Relaxed surfaces of Al5Ni2Te2 (P-3m1)

Miller indices refer to the conventional cell with roughly a = 4.0 Å, c = 12.0 Å. A slab's termination, or an adsorbate's site, needn't be the most stable one. Unless it was free, the lattice is the bulk crystal's, which may come from another functional.

A (0001) slab (Al5Ni2Te2), relaxed in r2SCAN+rVV10:
9
Lattice="4.0544 0 0 -2.0272 3.5112 0 0 0 23.4288" pbc="T T F"
Te 0 2.341 7.132
Al 2.027 1.17 8.541
Al 0 2.341 10.183
Ni 2.027 1.17 10.831
Al 0 0 11.714
Ni 0 2.341 12.598
Al 2.027 1.17 13.245
Al 0 2.341 14.888
Te 2.027 1.17 16.297
